Relaxed structures from a DFT study of these cases:
- (cyclopentadienyl)tris(dimethylamido)hafnium adsorbed on a full inhibitor layer of HCOOH (bound by HCOOH → CHO2* + ½ H2; 6.7 per nm²) on bare Cu(111)
- the reaction HfCp(NMe2)3 → C11H22HfN3* + H* (by C-H scission; HfCp(NMe2)3 = (cyclopentadienyl)tris(dimethylamido)hafnium) at a full inhibitor layer of HCOOH (bound by HCOOH → CHO2* + ½ H2; 6.7 per nm²) on bare Cu(111)
- the reaction [CHO2]* + HfCp(NMe2)3 → NMe2* + [CHO2]Hf(C5H5)(NMe2)2* (HfCp(NMe2)3 = (cyclopentadienyl)tris(dimethylamido)hafnium) at a full inhibitor layer of HCOOH (bound by HCOOH → CHO2* + ½ H2; 6.7 per nm²) on bare Cu(111)
- the reaction HfCp(NMe2)3 → Hf(C5H5)(NMe2)2* + NMe2* (HfCp(NMe2)3 = (cyclopentadienyl)tris(dimethylamido)hafnium) at a full inhibitor layer of HCOOH (bound by HCOOH → CHO2* + ½ H2; 6.7 per nm²) on bare Cu(111)
- (cyclopentadienyl)tris(dimethylamido)hafnium adsorbed on a full inhibitor layer of HCOOH (bound by HCOOH → CHO2* + ½ H2; 6.7 per nm²), less one molecule per cell, on bare Cu(111)
- the reaction HfCp(NMe2)3 → C11H22HfN3* + H* (by C-H scission; HfCp(NMe2)3 = (cyclopentadienyl)tris(dimethylamido)hafnium) at a full inhibitor layer of HCOOH (bound by HCOOH → CHO2* + ½ H2; 6.7 per nm²), less one molecule per cell, on bare Cu(111)
- the reaction [CHO2]* + HfCp(NMe2)3 → NMe2* + [CHO2]Hf(C5H5)(NMe2)2* (HfCp(NMe2)3 = (cyclopentadienyl)tris(dimethylamido)hafnium) at a full inhibitor layer of HCOOH (bound by HCOOH → CHO2* + ½ H2; 6.7 per nm²), less one molecule per cell, on bare Cu(111)
- the reaction HfCp(NMe2)3 → Hf(C5H5)(NMe2)2* + NMe2* (HfCp(NMe2)3 = (cyclopentadienyl)tris(dimethylamido)hafnium) at a full inhibitor layer of HCOOH (bound by HCOOH → CHO2* + ½ H2; 6.7 per nm²), less one molecule per cell, on bare Cu(111)

They can include metastable forms and reference structures, such as a clean host or a free molecule. Learned potentials proposed many of the starting structures, and made any amorphous part.

A slab (C20Cu108H32HfN3O18), relaxed in r2SCAN+rVV10 with the first 54 atoms held:
182
Lattice="13.0813 0 0 -6.5407 11.3288 0 0 0 27.5" pbc="T T F"
Cu 2.907 0 6
Cu 7.267 0 6
Cu 11.628 0 6
Cu 0.727 1.259 6
Cu 5.087 1.259 6
Cu 9.448 1.259 6
Cu -1.454 2.518 6
Cu 2.907 2.518 6
Cu 7.267 2.518 6
Cu 0.727 3.776 6
Cu 5.087 3.776 6
Cu 9.448 3.776 6
Cu -1.454 5.035 6
Cu 2.907 5.035 6
Cu 7.267 5.035 6
Cu -3.634 6.294 6
Cu 0.727 6.294 6
Cu 5.087 6.294 6
Cu -1.454 7.553 6
Cu 2.907 7.553 6
Cu 7.267 7.553 6
Cu -3.634 8.811 6
Cu 0.727 8.811 6
Cu 5.087 8.811 6
Cu -5.814 10.07 6
Cu -1.453 10.07 6
Cu 2.907 10.07 6
Cu 1.454 0 8.055
Cu 5.814 0 8.055
Cu 10.174 0 8.055
Cu -0.727 1.259 8.055
Cu 3.634 1.259 8.055
Cu 7.994 1.259 8.055
Cu 1.454 2.518 8.055
Cu 5.814 2.518 8.055
Cu 10.174 2.518 8.055
Cu -0.727 3.776 8.055
Cu 3.634 3.776 8.055
Cu 7.994 3.776 8.055
Cu -2.907 5.035 8.055
Cu 1.454 5.035 8.055
Cu 5.814 5.035 8.055
Cu -0.727 6.294 8.055
Cu 3.634 6.294 8.055
Cu 7.994 6.294 8.055
Cu -2.907 7.553 8.055
Cu 1.454 7.553 8.055
Cu 5.814 7.553 8.055
Cu -5.087 8.811 8.055
Cu -0.727 8.811 8.055
Cu 3.634 8.811 8.055
Cu -2.907 10.07 8.055
Cu 1.454 10.07 8.055
Cu 5.814 10.07 8.055
Cu 4.33 0.007 10.122
Cu 6.511 1.231 10.085
Cu 10.909 1.268 10.06
Cu 8.729 2.521 10.07
Cu 2.173 3.744 10.144
Cu 6.514 3.76 10.067
Cu 4.326 5.007 10.1
Cu 8.715 5.01 10.081
Cu -2.162 6.273 10.111
Cu 6.529 6.278 10.08
Cu -0.018 7.524 10.094
Cu 4.353 7.531 10.113
Cu 8.699 7.549 10.108
Cu -2.215 8.777 10.098
Cu 2.189 8.787 10.103
Cu 6.536 8.791 10.09
Cu -4.377 10.058 10.139
Cu -0.009 10.058 10.062
Cu 4.333 10.057 10.082
Cu -6.53 11.315 10.097
Cu 2.16 11.297 10.1
Cu 2.161 1.245 10.168
Cu -0.001 2.513 10.158
Cu 4.359 2.479 10.162
Cu -2.17 3.764 10.151
Cu 0.001 5.023 10.178
Cu 2.166 6.289 10.155
Cu 11.574 0.002 12.022
Cu 9.435 1.259 12.036
Cu 7.287 2.506 12.013
Cu 9.429 6.269 12.047
Cu 0.725 8.823 12.031
Cu -1.458 10.024 12.023
Cu 5.106 3.706 12.117
Cu 2.89 5.021 12.138
Cu 7.285 4.996 12.079
Cu 5.059 6.307 12.086
Cu 7.251 7.475 12.139
Cu 5.078 8.834 12.086
Cu 7.21 10.032 12.144
Cu 0.748 11.308 12.134
Cu 0.702 1.206 12.199
Cu 2.936 2.452 12.197
Cu 11.581 2.474 12.18
Cu 0.724 3.749 12.206
Cu 9.4 3.763 12.172
Cu -1.484 5.022 12.204
Cu 0.714 6.359 12.195
Cu -1.488 7.564 12.16
Cu 2.938 7.588 12.201
Cu -3.679 8.765 12.177
Cu 2.885 10.101 12.188
Cu -3.622 11.264 12.191
Cu 5.164 1.194 12.32
O 5.585 5.043 13.595
N 6.451 0.566 13.791
O 6.151 9.528 13.947
O 3.781 2.385 14.025
O 0.379 1.04 14.146
O 11.437 2.023 14.119
H 7.388 2.482 14.064
O 9.28 4.072 14.133
O 2.804 5.057 14.09
O 0.679 6.836 14.142
O 6.884 7.414 14.122
O -1.351 7.789 14.127
O 3.472 7.864 14.133
O -3.86 8.857 14.149
O 0.863 3.931 14.166
O -1.763 5.024 14.155
H -1.073 10.047 14.161
O 2.817 10.017 14.188
O -3.583 11.081 14.16
C 7.169 1.543 14.6
C 6.458 8.482 14.599
C -0.668 1.473 14.686
C 1.799 4.589 14.68
C 10.284 4.58 14.7
C -0.337 7.325 14.694
C 3.181 8.939 14.718
C -3.742 9.965 14.713
C -0.532 10.838 14.69
C 5.312 5.047 14.854
H 8.121 1.141 14.972
H 2.132 1.902 15.088
C 3.182 2.202 15.118
H 0.326 10.367 15.194
H 4.923 5.985 15.263
H 6.556 1.846 15.461
H -1.207 11.248 15.451
O 5.485 4.056 15.564
H 6.321 8.531 15.692
H -0.743 1.35 15.778
H 10.243 4.649 15.797
H 1.758 4.741 15.769
H -0.325 7.367 15.795
H 3.258 8.933 15.818
H -3.78 9.968 15.816
H 7.848 5.239 16.078
O 3.695 2.355 16.262
H 8.984 3.085 16.765
C 7.451 5.235 17.104
H 6.532 5.823 17.105
H 4.53 0.036 17.35
Hf 5.289 3.149 17.537
N 7.227 3.892 17.623
C 8.514 3.238 17.748
H 8.175 5.766 17.741
H 7.102 0.527 17.927
H 2.447 3.869 17.853
C 4.895 0.683 18.13
H 8.436 2.26 18.219
H 2.368 5.58 18.301
C 6.247 0.959 18.425
H 9.209 3.844 18.35
N 4.299 4.726 18.374
C 2.861 4.622 18.527
C 4.089 1.44 19.009
H 3.01 1.478 18.997
H 4.45 6.683 19.15
C 4.84 5.67 19.328
H 5.927 5.703 19.272
C 6.271 1.88 19.505
H 2.578 4.345 19.556
C 4.94 2.168 19.866
H 7.149 2.304 19.964
H 4.566 5.401 20.361
H 4.628 2.852 20.642

A slab (C20Cu108H32HfN3O18), relaxed in r2SCAN+rVV10 with the first 54 atoms held:
182
Lattice="13.0813 0 0 -6.5407 11.3288 0 0 0 27.5" pbc="T T F"
Cu 2.907 0 6
Cu 7.267 0 6
Cu 11.628 0 6
Cu 0.727 1.259 6
Cu 5.087 1.259 6
Cu 9.448 1.259 6
Cu -1.454 2.518 6
Cu 2.907 2.518 6
Cu 7.267 2.518 6
Cu 0.727 3.776 6
Cu 5.087 3.776 6
Cu 9.448 3.776 6
Cu -1.454 5.035 6
Cu 2.907 5.035 6
Cu 7.267 5.035 6
Cu -3.634 6.294 6
Cu 0.727 6.294 6
Cu 5.087 6.294 6
Cu -1.454 7.553 6
Cu 2.907 7.553 6
Cu 7.267 7.553 6
Cu -3.634 8.811 6
Cu 0.727 8.811 6
Cu 5.087 8.811 6
Cu -5.814 10.07 6
Cu -1.453 10.07 6
Cu 2.907 10.07 6
Cu 1.454 0 8.055
Cu 5.814 0 8.055
Cu 10.174 0 8.055
Cu -0.727 1.259 8.055
Cu 3.634 1.259 8.055
Cu 7.994 1.259 8.055
Cu 1.454 2.518 8.055
Cu 5.814 2.518 8.055
Cu 10.174 2.518 8.055
Cu -0.727 3.776 8.055
Cu 3.634 3.776 8.055
Cu 7.994 3.776 8.055
Cu -2.907 5.035 8.055
Cu 1.454 5.035 8.055
Cu 5.814 5.035 8.055
Cu -0.727 6.294 8.055
Cu 3.634 6.294 8.055
Cu 7.994 6.294 8.055
Cu -2.907 7.553 8.055
Cu 1.454 7.553 8.055
Cu 5.814 7.553 8.055
Cu -5.087 8.811 8.055
Cu -0.727 8.811 8.055
Cu 3.634 8.811 8.055
Cu -2.907 10.07 8.055
Cu 1.454 10.07 8.055
Cu 5.814 10.07 8.055
Cu 2.169 1.236 10.135
Cu 6.549 1.235 10.078
Cu 10.882 1.244 10.061
Cu -0.021 2.488 10.073
Cu 4.347 2.51 10.071
Cu 8.703 2.523 10.1
Cu 6.556 3.74 10.102
Cu 2.168 3.764 10.065
Cu 10.887 3.767 10.134
Cu -0.029 5.046 10.086
Cu 4.348 5.018 10.078
Cu 8.725 5.036 10.112
Cu 2.159 6.285 10.141
Cu 6.547 6.293 10.095
Cu 4.34 7.526 10.086
Cu -2.209 8.76 10.124
Cu 6.55 8.802 10.089
Cu 0.004 10.052 10.114
Cu 4.343 10.079 10.091
Cu -2.211 11.293 10.063
Cu 2.154 11.275 10.114
Cu 6.541 11.314 10.128
Cu -2.19 6.279 10.181
Cu -0.011 7.538 10.161
Cu 8.712 7.544 10.185
Cu 2.161 8.784 10.153
Cu -4.378 10.049 10.159
Cu 5.038 1.229 12.005
Cu 9.416 1.226 12.016
Cu 0.699 3.746 11.999
Cu 5.059 8.809 12.013
Cu -1.477 10.062 12.042
Cu 11.596 0.012 12.127
Cu 2.915 2.516 12.112
Cu 11.578 2.472 12.099
Cu 5.101 3.712 12.064
Cu 2.895 5.005 12.111
Cu 7.277 5 12.079
Cu 5.055 6.283 12.073
Cu 2.915 0.008 12.185
Cu 0.75 1.293 12.161
Cu 7.236 2.461 12.226
Cu 9.401 3.73 12.164
Cu -1.457 4.971 12.19
Cu 0.733 6.243 12.186
Cu 9.412 6.278 12.208
Cu -1.465 7.539 12.221
Cu 2.915 7.516 12.185
Cu 7.209 7.562 12.185
Cu -3.648 8.826 12.236
Cu 0.705 8.827 12.197
Cu 2.919 10.061 12.188
Cu 7.206 10.088 12.178
Cu 0.671 11.313 12.21
O 5.748 5.085 13.652
N 7.162 1.211 13.779
O 2.986 3.605 13.836
O 11.51 1.288 13.881
H 5.038 1.368 14.036
O 9.167 3.854 14.113
O -1.081 4.583 14.118
O 0.849 5.743 14.12
O 6.68 7.757 14.118
O 3.365 9.847 14.123
O 6.744 10.008 14.136
O 3.07 0.01 14.168
H 9.261 1.097 14.177
O 0.62 1.646 14.163
O 9.217 6.104 14.152
O -1.275 7.632 14.188
O 3.21 7.601 14.151
O 0.499 9.018 14.171
O -3.627 9.094 14.204
C 5.966 1.238 14.615
C -0.535 1.47 14.594
C 8.297 1.074 14.695
C 9.164 4.974 14.687
C -0.066 5.082 14.667
C -0.394 8.329 14.734
C 3.331 8.728 14.692
C 6.633 8.88 14.678
C -3.551 10.219 14.741
C 5.334 5.262 14.844
H 4.705 6.146 15.011
C 2.908 3.331 15.068
H 8.239 0.117 15.227
H 5.858 0.298 15.177
H 6.019 2.076 15.322
H 2.757 2.273 15.326
H 8.305 1.901 15.413
H -0.693 1.481 15.682
O 5.578 4.471 15.779
H 0.037 4.909 15.751
H 9.097 4.954 15.787
H -0.395 8.347 15.837
H 3.437 8.732 15.79
H 6.464 8.875 15.768
H -3.55 10.238 15.845
O 3 4.195 15.971
H 1.899 6.129 16.386
H 7.211 6.578 16.896
H 4.505 1.351 16.982
H 5.517 7.062 17.104
H 1.893 7.62 17.33
C 1.974 6.525 17.395
Hf 4.41 4.516 17.644
C 6.402 6.698 17.633
H 2.139 2.297 17.815
C 4.34 1.968 17.854
H 1.107 6.184 17.986
N 3.235 6.157 18.018
C 3.089 2.455 18.301
N 6.113 5.458 18.338
H 6.708 7.486 18.337
H 8.155 4.934 18.478
H 6.391 2.238 18.666
C 5.332 2.433 18.743
H 3.432 8.027 18.983
C 7.271 5.087 19.117
C 3.425 6.952 19.221
C 3.302 3.22 19.466
C 4.692 3.215 19.738
H 7.107 4.169 19.676
H 4.368 6.702 19.708
H 7.537 5.878 19.835
H 2.609 6.793 19.943
H 2.545 3.733 20.039
H 5.17 3.716 20.564

A slab (C9Cu108H9O18), relaxed in r2SCAN+rVV10 with the first 54 atoms held:
144
Lattice="13.0813 0 0 -6.5407 11.3288 0 0 0 22.5" pbc="T T F"
Cu 2.907 0 6
Cu 7.267 0 6
Cu 11.628 0 6
Cu 0.727 1.259 6
Cu 5.087 1.259 6
Cu 9.448 1.259 6
Cu -1.454 2.518 6
Cu 2.907 2.518 6
Cu 7.267 2.518 6
Cu 0.727 3.776 6
Cu 5.087 3.776 6
Cu 9.448 3.776 6
Cu -1.454 5.035 6
Cu 2.907 5.035 6
Cu 7.267 5.035 6
Cu -3.634 6.294 6
Cu 0.727 6.294 6
Cu 5.087 6.294 6
Cu -1.454 7.553 6
Cu 2.907 7.553 6
Cu 7.267 7.553 6
Cu -3.634 8.811 6
Cu 0.727 8.811 6
Cu 5.087 8.811 6
Cu -5.814 10.07 6
Cu -1.453 10.07 6
Cu 2.907 10.07 6
Cu 1.454 0 8.056
Cu 5.814 0 8.056
Cu 10.174 0 8.056
Cu -0.727 1.259 8.056
Cu 3.634 1.259 8.056
Cu 7.994 1.259 8.056
Cu 1.454 2.518 8.056
Cu 5.814 2.518 8.056
Cu 10.174 2.518 8.056
Cu -0.727 3.776 8.056
Cu 3.634 3.776 8.056
Cu 7.994 3.776 8.056
Cu -2.907 5.035 8.056
Cu 1.454 5.035 8.056
Cu 5.814 5.035 8.056
Cu -0.727 6.294 8.056
Cu 3.634 6.294 8.056
Cu 7.994 6.294 8.056
Cu -2.907 7.553 8.056
Cu 1.454 7.553 8.056
Cu 5.814 7.553 8.056
Cu -5.087 8.811 8.056
Cu -0.727 8.811 8.056
Cu 3.634 8.811 8.056
Cu -2.907 10.07 8.056
Cu 1.454 10.07 8.056
Cu 5.814 10.07 8.056
Cu 2.171 1.235 10.125
Cu 6.535 1.234 10.055
Cu 10.883 1.245 10.071
Cu -0.016 2.49 10.077
Cu 4.359 2.509 10.09
Cu 8.719 2.524 10.077
Cu 2.174 3.768 10.079
Cu 6.529 3.772 10.093
Cu 10.895 3.771 10.128
Cu -0.019 5.043 10.089
Cu 4.344 5.013 10.111
Cu 8.711 5.029 10.13
Cu 6.543 6.292 10.109
Cu -0.009 7.535 10.148
Cu 4.345 7.527 10.086
Cu -2.211 8.766 10.129
Cu 2.161 8.791 10.149
Cu 6.55 8.798 10.09
Cu -0.009 10.03 10.08
Cu 4.345 10.08 10.093
Cu -2.209 11.299 10.07
Cu 2.173 11.283 10.093
Cu 6.537 11.31 10.128
Cu -2.188 6.276 10.176
Cu 2.179 6.282 10.151
Cu 8.718 7.536 10.186
Cu -4.38 10.048 10.158
Cu 0.703 3.736 12.02
Cu 5.056 8.827 12.018
Cu 11.586 0.013 12.138
Cu 5.12 1.214 12.065
Cu 9.368 1.232 12.059
Cu 2.928 2.471 12.095
Cu 7.244 2.452 12.081
Cu 11.576 2.465 12.094
Cu 9.408 3.702 12.149
Cu 7.284 4.984 12.134
Cu 5.027 6.324 12.101
Cu -1.449 10.073 12.055
Cu 0.701 11.327 12.09
Cu 2.945 0.001 12.161
Cu 0.755 1.272 12.153
Cu 5.102 3.674 12.156
Cu -1.439 4.968 12.192
Cu 2.874 5.028 12.176
Cu 0.733 6.274 12.155
Cu 9.424 6.251 12.215
Cu -1.471 7.535 12.207
Cu 2.911 7.56 12.183
Cu 7.221 7.56 12.17
Cu -3.64 8.821 12.236
Cu 0.698 8.844 12.186
Cu 2.897 10.099 12.191
Cu 7.21 10.082 12.184
O 5.788 5.104 13.492
O 3.13 3.647 13.654
O 11.475 1.272 13.84
O 3.203 0.02 14.116
O 0.594 1.588 14.132
O 9.321 3.722 14.088
O -0.882 4.503 14.066
O 0.911 5.86 14.071
O 9.261 5.973 14.132
O 3.287 7.711 14.113
O 6.768 7.708 14.09
O 0.461 9.008 14.142
O 3.239 9.965 14.125
O 6.716 9.957 14.124
O -1.301 7.609 14.16
O -3.622 9.118 14.19
C -0.569 1.452 14.56
C 0.083 5.099 14.624
C 9.273 4.837 14.672
C -0.421 8.31 14.709
C 3.289 8.837 14.676
C 6.669 8.819 14.663
C -3.472 10.246 14.712
C 5.766 5.146 14.844
C 3.009 3.374 14.958
H 3.073 2.293 15.16
H 4.926 5.747 15.22
O 6.559 4.566 15.527
H -0.734 1.498 15.644
H 0.221 4.922 15.699
O 2.855 4.212 15.807
H 9.239 4.815 15.767
H -0.416 8.322 15.81
H 3.357 8.831 15.774
H 6.513 8.795 15.752
H -3.449 10.284 15.812

A slab (C9Cu108H9O18), relaxed in r2SCAN+rVV10 with the first 54 atoms held:
144
Lattice="13.0813 0 0 -6.5407 11.3288 0 0 0 22.5" pbc="T T F"
Cu 2.907 0 6
Cu 7.267 0 6
Cu 11.628 0 6
Cu 0.727 1.259 6
Cu 5.087 1.259 6
Cu 9.448 1.259 6
Cu -1.454 2.518 6
Cu 2.907 2.518 6
Cu 7.267 2.518 6
Cu 0.727 3.776 6
Cu 5.087 3.776 6
Cu 9.448 3.776 6
Cu -1.454 5.035 6
Cu 2.907 5.035 6
Cu 7.267 5.035 6
Cu -3.634 6.294 6
Cu 0.727 6.294 6
Cu 5.087 6.294 6
Cu -1.454 7.553 6
Cu 2.907 7.553 6
Cu 7.267 7.553 6
Cu -3.634 8.811 6
Cu 0.727 8.811 6
Cu 5.087 8.811 6
Cu -5.814 10.07 6
Cu -1.453 10.07 6
Cu 2.907 10.07 6
Cu 1.454 0 8.056
Cu 5.814 0 8.056
Cu 10.174 0 8.056
Cu -0.727 1.259 8.056
Cu 3.634 1.259 8.056
Cu 7.994 1.259 8.056
Cu 1.454 2.518 8.056
Cu 5.814 2.518 8.056
Cu 10.174 2.518 8.056
Cu -0.727 3.776 8.056
Cu 3.634 3.776 8.056
Cu 7.994 3.776 8.056
Cu -2.907 5.035 8.056
Cu 1.454 5.035 8.056
Cu 5.814 5.035 8.056
Cu -0.727 6.294 8.056
Cu 3.634 6.294 8.056
Cu 7.994 6.294 8.056
Cu -2.907 7.553 8.056
Cu 1.454 7.553 8.056
Cu 5.814 7.553 8.056
Cu -5.087 8.811 8.056
Cu -0.727 8.811 8.056
Cu 3.634 8.811 8.056
Cu -2.907 10.07 8.056
Cu 1.454 10.07 8.056
Cu 5.814 10.07 8.056
Cu 2.188 1.226 10.083
Cu 6.511 1.228 10.075
Cu 10.875 1.25 10.082
Cu -0.019 2.506 10.083
Cu 4.359 2.494 10.068
Cu 8.723 2.491 10.08
Cu 2.153 3.758 10.08
Cu 6.542 3.775 10.068
Cu 10.901 3.768 10.096
Cu 4.34 5.034 10.095
Cu 8.7 5.05 10.109
Cu 2.163 6.26 10.12
Cu 6.529 6.289 10.131
Cu 4.362 7.552 10.083
Cu 2.164 8.774 10.099
Cu 6.548 8.787 10.141
Cu -0.015 10.01 10.124
Cu 4.364 10.07 10.079
Cu -2.18 11.29 10.148
Cu 2.174 11.323 10.087
Cu 6.533 11.299 10.083
Cu -0.019 5.024 10.151
Cu -2.194 6.291 10.161
Cu -0.022 7.526 10.159
Cu 8.71 7.54 10.188
Cu -2.206 8.788 10.167
Cu -4.35 10.062 10.151
Cu 0.748 1.24 12.044
Cu 2.925 2.494 12.049
Cu 7.267 2.494 12.047
Cu 11.599 0.032 12.09
Cu 5.145 1.288 12.141
Cu 11.583 2.486 12.106
Cu 0.697 3.692 12.135
Cu 9.404 3.736 12.051
Cu 5.094 3.758 12.05
Cu 2.899 4.942 12.142
Cu 5.029 6.288 12.128
Cu 2.921 7.504 12.093
Cu 5.044 8.883 12.106
Cu 2.888 10.088 12.057
Cu 7.233 10.099 12.135
Cu 0.723 11.31 12.067
Cu 2.928 0.045 12.213
Cu 9.362 1.247 12.204
Cu -1.484 4.964 12.174
Cu 7.216 4.965 12.153
Cu 0.727 6.235 12.176
Cu 9.412 6.242 12.213
Cu -1.466 7.535 12.212
Cu 7.195 7.51 12.224
Cu -3.688 8.818 12.226
Cu 0.797 8.794 12.209
Cu -1.42 10.065 12.183
O 11.786 1.23 13.813
O 3.953 6.964 13.936
O 3.032 4.068 13.97
O 4.569 9.12 14.048
O 3.007 0.673 14.128
O 5.078 1.555 14.086
O 0.894 3.375 14.078
O -1.709 4.705 14.107
O 6.797 4.938 14.084
O 1.009 6.299 14.118
O 1.325 8.529 14.133
O -1.317 10.001 14.139
O -5.864 10.201 14.073
O 9.581 1.257 14.221
O 9.472 5.909 14.157
O 6.881 7.187 14.169
O -1.456 7.757 14.166
O -3.971 8.994 14.167
C 10.77 1.234 14.587
C 1.991 3.685 14.585
C 4.246 8.03 14.561
C 4.048 1.138 14.664
C -2.663 5.282 14.688
C 6.813 6.043 14.683
C 1.226 7.396 14.678
C -1.423 8.888 14.707
C -4.934 9.615 14.677
H 10.988 1.213 15.663
H 2.077 3.601 15.678
H 4.196 7.984 15.66
H 4.043 1.204 15.763
H -2.675 5.214 15.786
H 6.741 6.002 15.78
H 1.352 7.37 15.772
H -1.471 8.905 15.806
H -4.968 9.65 15.776

A slab (C20Cu108H32HfN3O18), relaxed in r2SCAN+rVV10 with the first 54 atoms held:
182
Lattice="13.0813 0 0 -6.5407 11.3288 0 0 0 27.5" pbc="T T F"
Cu 2.907 0 6
Cu 7.267 0 6
Cu 11.628 0 6
Cu 0.727 1.259 6
Cu 5.087 1.259 6
Cu 9.448 1.259 6
Cu -1.454 2.518 6
Cu 2.907 2.518 6
Cu 7.267 2.518 6
Cu 0.727 3.776 6
Cu 5.087 3.776 6
Cu 9.448 3.776 6
Cu -1.454 5.035 6
Cu 2.907 5.035 6
Cu 7.267 5.035 6
Cu -3.634 6.294 6
Cu 0.727 6.294 6
Cu 5.087 6.294 6
Cu -1.454 7.553 6
Cu 2.907 7.553 6
Cu 7.267 7.553 6
Cu -3.634 8.811 6
Cu 0.727 8.811 6
Cu 5.087 8.811 6
Cu -5.814 10.07 6
Cu -1.453 10.07 6
Cu 2.907 10.07 6
Cu 1.454 0 8.055
Cu 5.814 0 8.055
Cu 10.174 0 8.055
Cu -0.727 1.259 8.055
Cu 3.634 1.259 8.055
Cu 7.994 1.259 8.055
Cu 1.454 2.518 8.055
Cu 5.814 2.518 8.055
Cu 10.174 2.518 8.055
Cu -0.727 3.776 8.055
Cu 3.634 3.776 8.055
Cu 7.994 3.776 8.055
Cu -2.907 5.035 8.055
Cu 1.454 5.035 8.055
Cu 5.814 5.035 8.055
Cu -0.727 6.294 8.055
Cu 3.634 6.294 8.055
Cu 7.994 6.294 8.055
Cu -2.907 7.553 8.055
Cu 1.454 7.553 8.055
Cu 5.814 7.553 8.055
Cu -5.087 8.811 8.055
Cu -0.727 8.811 8.055
Cu 3.634 8.811 8.055
Cu -2.907 10.07 8.055
Cu 1.454 10.07 8.055
Cu 5.814 10.07 8.055
Cu 6.528 1.22 10.098
Cu 10.867 1.24 10.086
Cu 2.168 1.264 10.085
Cu -0.012 2.524 10.091
Cu 4.358 2.508 10.142
Cu 8.735 2.507 10.099
Cu 2.186 3.754 10.145
Cu 6.51 3.763 10.065
Cu 10.893 3.769 10.114
Cu 8.713 5.009 10.059
Cu -2.162 6.269 10.107
Cu 6.522 6.315 10.109
Cu 8.7 7.532 10.066
Cu -2.164 8.788 10.085
Cu 2.145 8.753 10.114
Cu 4.359 10.028 10.07
Cu -4.38 10.061 10.066
Cu -2.173 11.301 10.097
Cu 2.159 11.31 10.079
Cu 6.537 11.305 10.079
Cu 0.002 5.023 10.159
Cu 4.348 5.024 10.153
Cu 2.175 6.269 10.175
Cu -0.016 7.529 10.152
Cu 4.346 7.524 10.165
Cu 6.523 8.797 10.151
Cu -0.003 10.06 10.189
Cu 7.251 2.528 12.016
Cu 7.269 5.027 12.025
Cu 9.413 6.263 12.034
Cu -3.659 8.8 12.007
Cu 2.912 10.017 12.008
Cu -3.663 11.307 12.047
Cu 5.04 11.279 12.036
Cu 0.716 1.24 12.06
Cu 5.127 1.198 12.13
Cu 11.551 2.497 12.081
Cu 9.429 1.229 12.181
Cu 2.92 2.427 12.186
Cu 0.72 3.734 12.16
Cu 5.125 3.733 12.186
Cu 9.386 3.771 12.158
Cu -1.481 4.971 12.189
Cu 2.919 4.98 12.194
Cu 0.698 6.285 12.202
Cu 5.142 6.271 12.19
Cu -1.531 7.5 12.17
Cu 2.928 7.532 12.23
Cu 7.314 7.553 12.202
Cu 0.701 8.806 12.2
Cu 5.095 8.831 12.2
Cu -1.507 10.028 12.189
Cu -5.803 10.093 12.155
Cu 0.755 11.309 12.242
O -0.65 1.358 13.685
N 8.404 0.648 13.777
O 5.055 1.074 14.092
O 2.876 1.621 14.089
H 7.391 2.503 14.104
O 0.882 3.638 14.13
O 5.511 3.831 14.145
O 9.197 4.383 14.08
O 2.846 4.731 14.149
O 5.528 6.077 14.133
O -2.111 7.549 14.115
O 7.816 7.897 14.124
O -2.318 9.787 14.062
O -5.561 10.134 14.143
H 2.811 10.105 14.069
O -1.668 4.751 14.154
O 0.611 6.482 14.155
O 3.169 7.632 14.209
O 0.551 8.73 14.168
O 5.01 8.917 14.199
C 3.955 1.267 14.644
C -2.341 8.666 14.631
C 2.497 10.986 14.636
C 7.89 1.695 14.652
C 1.875 4.165 14.692
C 10.281 4.652 14.667
C 5.572 4.957 14.693
C 0.584 7.597 14.713
C 7.688 9.013 14.685
C 4.131 8.212 14.755
C -0.468 1.574 14.896
H 9.93 0.073 15.131
H 8.707 2.152 15.222
H 7.144 1.285 15.341
H 0.52 1.366 15.317
H 1.795 10.625 15.4
H 3.914 1.109 15.735
O 11.672 1.988 15.659
H -2.6 8.67 15.704
H 1.899 4.109 15.793
H 10.217 4.811 15.757
H 5.69 4.964 15.789
H 0.574 7.589 15.817
H 7.75 9.007 15.787
H 4.204 8.116 15.853
H 5.85 10.43 16.263
H -0.336 4.252 16.447
H 7.77 3.197 17.033
C 5.698 10.792 17.273
C -0.481 4.562 17.483
H -0.96 5.552 17.455
H 7.384 0.864 17.575
Hf 11.177 1.777 17.629
H 9.245 3.994 17.598
H 1.017 0.62 17.69
H 3.674 10.023 17.744
C 8.521 3.213 17.834
C 0.049 0.268 18.02
N 9.171 1.912 17.974
H 0.5 4.69 17.963
C 4.543 10.584 18.053
N -1.317 3.619 18.206
C 8.166 0.933 18.342
H 2.053 11.27 18.469
H 8.008 3.492 18.766
C 12.527 0.552 19.273
H 7.671 1.217 19.283
C 4.713 11.259 19.289
C -1.647 4.095 19.535
H -2.178 5.057 19.488
H -0.12 1.139 20.068
H 10.783 3.386 20.055
H -0.748 4.245 20.15
H 4.001 11.291 20.101
